Relaxed crystal structures

ThCo2Ge2 (I4/mmm), no spin, relaxed in r2SCAN:
{"group": "I4/mmm", "cell": {"a": 4.045, "c": 10.053}, "sites": [["Th", "2a", 0, 0, 0], ["Co", "4d", 0, 0.5, 0.25], ["Ge", "4e", 0, 0, 0.3679]]}
